Relaxed structures: R-3m AgScO2(01-12) on Pm-3m BaSnO3(100)

4 cells of AgScO2(01-12) on 5 of BaSnO3(100), with [4-1-3-1] along [012]; the film is strained by +1.9% and +0.9% in the plane and −1.0% along its normal. The learned potential PET-MAD placed the film on the substrate, for up to three pairs of terminations. DFT then relaxed up to 6 Å on each side of the interface, with the rest of the substrate held and the rest of the film rigid, and the same atoms of each slab alone.

The strained slab of R-3m AgScO2(01-12) alone (28 Ag, 56 O and 28 Sc atoms), relaxed in r2SCAN+rVV10:
112
Lattice="4.1233 8.2465 0 -8.2465 4.1233 0 0 0 30.24" pbc="T T F"
O 0.004 4.688 6.859
O -7.212 5.718 6.859
O -1.027 7.78 6.859
O -2.058 10.873 6.859
Ag -0.85 0.967 7.401
Sc 1.536 3.481 7.382
Ag -1.881 4.059 7.401
Sc -5.68 4.511 7.382
Sc 0.505 6.573 7.382
Ag -2.912 7.152 7.401
Sc -0.526 9.665 7.382
Ag -3.942 10.244 7.401
O -3.822 3.412 7.77
O 2.363 5.474 7.77
O -4.853 6.504 7.77
O 1.332 8.566 7.77
O 1.384 3.43 9.392
O -5.832 4.461 9.393
O 0.354 6.522 9.393
O -0.677 9.615 9.393
Ag -0.514 2.796 9.935
Sc -4.081 3.326 9.857
Sc 2.104 5.388 9.857
Ag -1.544 5.888 9.936
Sc -5.112 6.418 9.857
Sc 1.072 8.48 9.857
Ag -2.575 8.981 9.936
Ag -3.606 12.073 9.936
O -2.418 2.162 10.431
O -3.449 5.254 10.431
O 2.736 7.316 10.431
O -4.479 8.347 10.431
O -4.513 3.192 11.924
O 1.672 5.254 11.924
O -5.544 6.285 11.924
O 0.641 8.347 11.924
Sc -2.808 2.022 12.492
Ag -0.23 4.6 12.491
Sc -3.839 5.114 12.492
Ag -7.446 5.631 12.491
Sc 2.346 7.176 12.492
Ag -1.261 7.693 12.491
Sc -4.87 8.207 12.492
Ag -2.292 10.785 12.491
O -1.1 0.852 13.059
O -2.131 3.944 13.059
O -3.162 7.037 13.059
O -4.193 10.129 13.059
O -3.239 1.899 14.553
O -4.27 4.992 14.553
O 1.915 7.053 14.553
O -5.301 8.084 14.553
Ag 1.044 3.307 15.12
Sc -2.565 3.821 15.121
Ag -6.172 4.338 15.12
Ag 0.013 6.399 15.12
Sc -3.596 6.913 15.121
Sc 2.589 8.975 15.121
Ag -1.018 9.492 15.12
Sc -4.627 10.006 15.121
O -0.857 2.651 15.688
O -1.888 5.743 15.688
O -2.919 8.836 15.688
O -3.95 11.928 15.688
O -2.996 3.698 17.183
O -4.027 6.791 17.183
O 2.158 8.852 17.183
O -5.058 9.883 17.183
Ag -4.898 3.044 17.749
Ag 1.287 5.106 17.749
Ag -5.929 6.137 17.749
Ag 0.256 8.198 17.749
Sc -1.291 2.527 17.75
Sc -2.322 5.62 17.75
Sc -3.353 8.712 17.75
Sc -4.384 11.805 17.75
O 0.417 1.358 18.317
O -0.614 4.45 18.317
O -1.645 7.543 18.317
O -2.676 10.635 18.317
O -1.669 2.391 19.808
O -2.7 5.484 19.808
O 3.485 7.545 19.808
O -3.731 8.576 19.808
Ag -4.602 4.846 20.305
Ag 1.583 6.908 20.305
Ag -5.633 7.939 20.305
Ag 0.552 10.001 20.305
Sc -0.006 1.228 20.383
Sc -1.037 4.32 20.383
Sc -2.068 7.413 20.383
Sc -3.099 10.505 20.383
O 0.713 3.183 20.849
O -6.503 4.214 20.849
O -0.318 6.276 20.849
O -1.348 9.368 20.849
O -0.265 1.139 22.466
O -1.295 4.231 22.466
O -2.326 7.324 22.466
O -3.357 10.416 22.466
Sc 0.556 3.132 22.858
Ag -3.239 3.586 22.865
Sc -6.659 4.163 22.858
Sc -0.474 6.224 22.858
Ag -4.27 6.678 22.865
Ag 1.915 8.74 22.865
Sc -1.505 9.317 22.858
Ag -5.301 9.771 22.865
O -5.13 2.953 23.391
O 1.055 5.015 23.391
O -6.161 6.045 23.391
O 0.024 8.107 23.391

The interface (28 Ag, 25 Ba, 131 O, 28 Sc and 25 Sn atoms), relaxed in r2SCAN+rVV10:
237
Lattice="4.1233 8.2465 0 -8.2465 4.1233 0 0 0 50.4" pbc="T T F"
Sn -2.063 2.06 6.615
O -0.001 2.059 6.596
O -6.182 4.122 6.596
O -2.059 4.122 6.596
Sn -6.187 6.184 6.615
O -4.124 6.182 6.596
Sn -2.063 6.184 6.615
O -0.001 6.182 6.596
Sn 2.06 6.184 6.615
O -6.182 8.245 6.596
O -2.059 8.245 6.596
O 2.064 8.245 6.596
O -4.124 10.306 6.596
Sn -2.063 10.307 6.615
O -0.001 10.306 6.596
O -2.062 2.061 8.641
Ba -4.125 4.12 8.587
Ba -0.002 4.12 8.587
O -6.185 6.184 8.641
O -2.062 6.184 8.641
O 2.062 6.184 8.641
Ba -4.125 8.243 8.587
Ba -0.002 8.243 8.587
Ba 4.122 8.243 8.587
O -2.062 10.307 8.641
O -4.123 2.061 10.697
Sn -2.061 2.06 10.703
O 0.001 2.061 10.697
O -6.183 4.122 10.698
O -2.059 4.122 10.698
Sn -6.184 6.183 10.703
O -4.123 6.184 10.697
Sn -2.061 6.183 10.703
O 0.001 6.184 10.697
Sn 2.062 6.183 10.703
O -6.183 8.245 10.698
O -2.059 8.245 10.698
O 2.064 8.245 10.698
O -4.122 10.308 10.697
Sn -2.061 10.306 10.703
Ba 0 0 12.757
O -2.062 2.062 12.757
Ba -4.123 4.123 12.757
Ba 0 4.123 12.757
O -6.185 6.185 12.757
O -2.062 6.185 12.757
O 2.062 6.185 12.757
Ba -4.123 8.246 12.757
Ba 0 8.246 12.757
O -2.062 10.308 12.757
O -4.123 2.062 14.819
Sn -2.062 2.062 14.819
O 0 2.062 14.819
O -6.185 4.123 14.819
O -2.062 4.123 14.819
O 2.062 4.123 14.819
Sn -6.185 6.185 14.819
O -4.123 6.185 14.819
Sn -2.062 6.185 14.819
O 0 6.185 14.819
Sn 2.062 6.185 14.819
O -2.062 8.247 14.819
O 2.062 8.246 14.819
O -4.123 10.308 14.819
Sn -2.062 10.308 14.819
Ba 0 0 16.881
O -2.062 2.062 16.881
Ba -4.123 4.123 16.881
Ba 0 4.123 16.881
O -6.185 6.185 16.881
O -2.062 6.185 16.881
O 2.062 6.185 16.881
Ba -4.123 8.246 16.881
Ba 0 8.246 16.881
O -2.062 10.308 16.881
O -4.123 2.062 18.942
Sn -2.062 2.062 18.942
O 0 2.062 18.942
O -6.185 4.123 18.942
O -2.062 4.123 18.942
O 2.062 4.123 18.942
Sn -6.185 6.185 18.942
O -4.123 6.185 18.942
Sn -2.062 6.185 18.942
O 0 6.185 18.942
Sn 2.062 6.185 18.942
O -2.062 8.247 18.942
O 2.062 8.246 18.942
O -4.123 10.308 18.942
Sn -2.062 10.308 18.942
O -2.097 2.067 20.98
Ba -8.224 4.112 20.975
Ba -4.137 4.13 20.986
Ba 0 4.117 20.973
O 2.101 6.141 20.985
O -6.146 6.167 21.009
O -2.123 6.245 21.018
Ba -4.114 8.237 20.999
Ba -0.021 8.261 20.983
O -2.043 10.304 21.02
O 0.003 6.173 22.942
Sn -2.052 2.068 23.02
O 0.011 2.062 22.957
O -2.05 4.134 22.961
Sn 2.067 6.16 23.013
O 2.061 8.25 22.96
O -4.09 10.294 23.049
O -6.176 4.117 23.076
Sn -6.208 6.156 23.113
Sn -2.058 6.212 23.095
O -6.191 8.197 23.088
Sn -2.059 10.321 23.145
O -0.017 10.302 23.103
O -4.158 6.207 23.18
O -2.054 8.286 23.165
Ba -0.049 4.109 24.935
O -1.962 2.084 25.035
Ba -3.998 4.11 24.977
O 2.09 6.187 24.99
Ba 0.177 8.2 24.957
Ba 4.017 8.216 24.974
O -1.973 6.132 25.108
Ba -4.219 8.284 25.084
O -6.459 6.083 25.258
O -2.142 10.498 25.343
O -5.009 4.61 27.337
O -6.067 7.979 27.299
O 0.018 9.789 27.258
Sc -6.536 5.974 27.433
Sc -1.7 10.898 27.444
O 1.03 6.899 27.454
Ag -2.151 2.247 27.662
O -7.485 3.99 27.986
Sc 0.647 4.994 27.998
Ag -3.176 5.33 27.955
Ag 2.921 7.468 27.956
Sc -0.535 7.986 28.043
O -0.214 3.033 28.064
O -1.252 5.998 28.313
Ag -4.343 8.528 28.273
O -2.34 9.021 28.254
O -5.509 2.871 29.687
O -6.501 6.007 29.659
O 0.721 4.958 29.966
O -0.329 8.056 29.994
Sc 0.009 2.953 30.221
Sc -7.107 4.084 30.171
Ag -3.604 3.474 30.266
Sc -2.051 9.266 30.33
Sc -1.11 6.056 30.363
Ag -4.64 6.556 30.382
Ag 1.592 8.72 30.406
Ag 2.588 5.652 30.512
O -0.597 1.062 30.813
O -3.729 10.403 30.84
O -1.701 4.112 30.85
O -2.752 7.257 30.875
O 0.412 3.153 32.345
O -6.804 4.184 32.345
O -0.619 6.245 32.345
O -1.65 9.338 32.345
Sc -0.25 1.193 32.913
Sc -1.281 4.285 32.913
Ag -4.89 4.802 32.912
Ag 1.295 6.863 32.912
Sc -2.312 7.378 32.913
Ag -5.921 7.894 32.912
Ag 0.264 9.956 32.912
Sc -3.343 10.47 32.913
O -1.945 2.325 33.48
O -2.976 5.417 33.48
O 3.209 7.479 33.48
O -4.007 8.51 33.48
O 0.169 1.354 34.974
O -0.862 4.446 34.974
O -1.893 7.539 34.974
O -2.924 10.631 34.974
Sc -1.524 2.486 35.542
Ag -5.133 3.003 35.541
Ag 1.052 5.064 35.541
Sc -2.555 5.579 35.542
Ag -6.164 6.095 35.541
Sc 3.63 7.641 35.542
Ag 0.021 8.157 35.541
Sc -3.586 8.671 35.542
O -3.219 3.618 36.109
O -4.25 6.711 36.109
O 1.935 8.773 36.109
O -5.281 9.803 36.109
O -1.105 2.647 37.603
O -2.136 5.739 37.603
O -3.167 8.832 37.603
O -4.198 11.924 37.603
Ag 0.809 3.265 38.17
Sc -2.798 3.78 38.171
Ag -6.407 4.296 38.17
Ag -0.222 6.358 38.17
Sc -3.829 6.872 38.171
Sc 2.356 8.934 38.171
Ag -1.253 9.45 38.17
Sc -4.859 9.965 38.171
O -3.462 1.819 38.738
O -4.493 4.912 38.738
O 1.692 6.973 38.738
O -5.524 8.004 38.738
O -1.383 0.805 40.229
O -2.414 3.898 40.229
O -3.445 6.99 40.229
O -4.475 10.082 40.229
Ag 0.521 1.437 40.725
Ag -0.51 4.529 40.725
Ag -1.541 7.622 40.725
Ag -2.571 10.714 40.725
Sc -3.046 1.969 40.803
Sc -4.077 5.062 40.803
Sc 2.108 7.123 40.803
Sc -5.107 8.154 40.803
O -4.795 3.102 41.269
O 1.39 5.163 41.269
O -5.825 6.194 41.269
O 0.359 8.256 41.269
O -2.786 2.053 42.887
O -3.817 5.145 42.887
O 2.368 7.207 42.887
O -4.848 8.238 42.887
Ag -0.844 2.703 43.286
Sc -4.639 3.155 43.279
Sc 1.546 5.217 43.279
Ag -1.874 5.796 43.286
Sc -5.669 6.247 43.279
Sc 0.516 8.309 43.279
Ag -2.905 8.888 43.286
Ag -3.936 11.98 43.286
O 1.049 3.331 43.812
O -6.167 4.362 43.812
O 0.018 6.424 43.812
O -1.013 9.516 43.812
